Relaxed structures: Pm-3m LaAlO3(110) on F-43m GaSb(110)

4 cells of LaAlO3(110) on 3 of GaSb(110), with [001] along [1-1-2]; the film is strained by −0.9% and −0.9% in the plane and +0.6% along its normal. The learned potential PET-MAD placed the film on the substrate, for up to three pairs of terminations. DFT then relaxed up to 6 Å on each side of the interface, with the rest of the substrate held and the rest of the film rigid, and the same atoms of each slab alone.

The strained slab of Pm-3m LaAlO3(110) alone (28 Al, 28 La and 84 O atoms), relaxed in r2SCAN+rVV10:
140
Lattice="4.3202 6.1097 0 -8.6404 6.1097 0 0 0 32" pbc="T T F"
O -2.036 4.276 6.914
O -6.356 7.331 6.914
O 0.124 7.331 6.914
O -4.196 10.386 6.914
O -0.253 0.725 7.807
O -4.573 3.78 7.807
O 1.908 3.779 7.808
O -2.412 6.834 7.808
La -2.325 2.19 7.862
La -6.645 5.245 7.862
La -0.165 5.245 7.861
La -4.485 8.3 7.861
Al 1.078 2.075 7.992
Al -3.242 5.129 7.992
Al 3.238 5.13 7.993
Al -1.082 8.185 7.992
O -0.169 2.957 9.14
O -4.489 6.012 9.14
O 1.991 6.011 9.14
O -2.33 9.066 9.14
O -2.378 4.517 9.445
O -6.698 7.572 9.445
O -0.216 7.574 9.445
O -4.536 10.628 9.445
La -0.147 0.65 10.644
O -2.272 2.152 10.616
La -4.468 3.705 10.644
Al -1.208 3.691 10.617
La 2.013 3.705 10.643
O -6.592 5.207 10.616
O -0.113 5.208 10.615
Al -5.528 6.746 10.617
Al 0.952 6.746 10.617
La -2.308 6.76 10.643
O -4.433 8.263 10.615
Al -3.368 9.801 10.617
O -0.093 2.903 11.919
O -4.413 5.958 11.919
O 2.066 5.957 11.919
O -2.254 9.012 11.919
O -2.245 4.424 12.03
O -6.565 7.479 12.031
O -0.085 7.479 12.03
O -4.405 10.534 12.03
O -0.13 0.638 13.315
La -2.291 2.166 13.316
Al 0.948 2.166 13.315
O -4.451 3.693 13.315
O 2.03 3.693 13.315
La -6.611 5.221 13.316
Al -3.372 5.221 13.315
La -0.13 5.221 13.316
Al 3.108 5.221 13.315
O -2.29 6.748 13.315
La -4.451 8.276 13.316
Al -1.212 8.276 13.315
O -0.131 2.93 14.658
O -2.292 4.457 14.657
O -4.451 5.985 14.658
O 2.029 5.985 14.658
O -6.612 7.512 14.657
O -0.132 7.512 14.657
O -2.291 9.039 14.658
O -4.452 10.567 14.657
La -0.131 0.638 16
O -2.291 2.165 15.999
La -4.451 3.693 16
Al -1.212 3.693 15.999
La 2.03 3.693 16
O -6.611 5.22 15.999
O -0.13 5.22 15.999
Al -5.532 6.748 15.999
La -2.291 6.748 16
Al 0.948 6.748 15.999
O -4.451 8.275 15.999
Al -3.372 9.803 15.999
O -0.132 2.93 17.341
O -2.291 4.457 17.343
O -4.452 5.985 17.341
O 2.028 5.985 17.341
O -6.611 7.512 17.343
O -0.131 7.512 17.343
O -2.292 9.04 17.341
O -4.451 10.567 17.343
O -0.13 0.638 18.684
La -2.291 2.166 18.684
Al 0.948 2.166 18.684
O -4.451 3.693 18.684
O 2.03 3.693 18.684
La -6.611 5.221 18.684
Al -3.372 5.221 18.684
La -0.13 5.221 18.684
Al 3.108 5.221 18.684
O -2.29 6.748 18.684
La -4.451 8.276 18.684
Al -1.212 8.276 18.684
O -2.249 4.426 19.964
O -6.57 7.481 19.964
O -0.089 7.481 19.964
O -4.41 10.536 19.964
O -0.099 2.907 20.063
O -4.419 5.962 20.063
O 2.062 5.962 20.063
O -2.259 9.017 20.063
La -0.146 0.654 21.344
La -4.466 3.709 21.344
La 2.014 3.709 21.344
La -2.306 6.764 21.344
O -2.274 2.153 21.367
Al -1.206 3.689 21.37
O -6.595 5.208 21.367
O -0.114 5.208 21.367
Al -5.526 6.744 21.37
Al 0.954 6.744 21.37
O -4.434 8.263 21.367
Al -3.366 9.799 21.37
O -2.368 4.511 22.55
O -6.688 7.566 22.55
O -0.208 7.566 22.55
O -4.528 10.621 22.55
O -0.163 2.952 22.831
O -4.484 6.007 22.831
O 1.997 6.007 22.831
O -2.323 9.062 22.831
Al 1.077 2.077 23.999
Al -3.244 5.131 23.999
Al 3.237 5.132 23.999
Al -1.083 8.186 23.999
La -2.333 2.199 24.102
La -6.653 5.253 24.102
La -0.173 5.253 24.102
La -4.493 8.308 24.102
O -0.253 0.726 24.193
O -4.573 3.781 24.193
O 1.907 3.781 24.193
O -2.413 6.836 24.193
O -2.026 4.268 25.08
O -6.346 7.322 25.08
O 0.134 7.322 25.08
O -4.186 10.377 25.08
